Relaxed structures from a DFT study of the reaction HF* → F* + H* on Mo(110) precovered with 10.7 F per nm²

They can include metastable forms and reference structures, such as a clean host or a free molecule. Learned potentials proposed many of the starting structures, and made any amorphous part.

A slab (F12Mo64), relaxed in rev-vdW-DF2 with the first 32 atoms held:
76
Lattice="10.9074 0 0 -3.6358 10.2836 0 0 0 22.5" pbc="T T F"
Mo 0 0 6
Mo 2.727 0 6
Mo 5.454 0 6
Mo 8.181 0 6
Mo -0.909 2.571 6
Mo 1.818 2.571 6
Mo 4.545 2.571 6
Mo 7.272 2.571 6
Mo -1.818 5.142 6
Mo 0.909 5.142 6
Mo 3.636 5.142 6
Mo 6.363 5.142 6
Mo -2.727 7.713 6
Mo 0 7.713 6
Mo 2.727 7.713 6
Mo 5.454 7.713 6
Mo 0.909 1.285 8.226
Mo 3.636 1.285 8.226
Mo 6.363 1.285 8.226
Mo 9.089 1.285 8.226
Mo 0 3.856 8.226
Mo 2.727 3.856 8.226
Mo 5.454 3.856 8.226
Mo 8.181 3.856 8.226
Mo -0.909 6.427 8.226
Mo 1.818 6.427 8.226
Mo 4.545 6.427 8.226
Mo 7.272 6.427 8.226
Mo -1.818 8.998 8.226
Mo 0.909 8.998 8.226
Mo 3.636 8.998 8.226
Mo 6.363 8.998 8.226
Mo -0.906 2.561 10.434
Mo 3.646 5.127 10.418
Mo 9.088 5.122 10.432
Mo -3.62 10.265 10.438
Mo 1.844 10.26 10.42
Mo 2.715 0.005 10.477
Mo 1.826 2.566 10.515
Mo 4.543 2.551 10.457
Mo 7.264 2.582 10.481
Mo 0.929 5.129 10.48
Mo 6.365 5.136 10.522
Mo -2.714 7.714 10.465
Mo -0.002 7.706 10.49
Mo 2.75 7.698 10.49
Mo 5.463 7.706 10.49
Mo 4.527 10.279 10.452
Mo 9.219 1.262 12.522
Mo 3.867 1.2 12.625
Mo -0.087 3.897 12.636
Mo 5.46 3.912 12.606
Mo 2.045 6.253 12.649
Mo -0.865 6.448 12.609
Mo 7.437 6.423 12.616
Mo 0.848 9.027 12.621
Mo 6.332 8.957 12.588
Mo 0.8 1.245 12.716
Mo 6.328 1.255 12.684
Mo 2.805 3.8 12.668
Mo 8.367 3.867 12.721
Mo 4.488 6.36 12.725
Mo -1.767 9.07 12.707
Mo 3.743 9.104 12.695
F 6.723 2.91 14.023
F 2.125 8.076 14.01
F 1.15 2.96 14.054
F 0.398 5.579 14.079
F 4.855 7.998 14.13
F -0.568 8.056 14.123
F 7.549 8.107 14.092
F 3.583 2.539 14.23
F 1.61 0.195 14.295
F 7.126 0.219 14.297
F 5.226 5.213 14.28
F 8.023 5.227 14.296
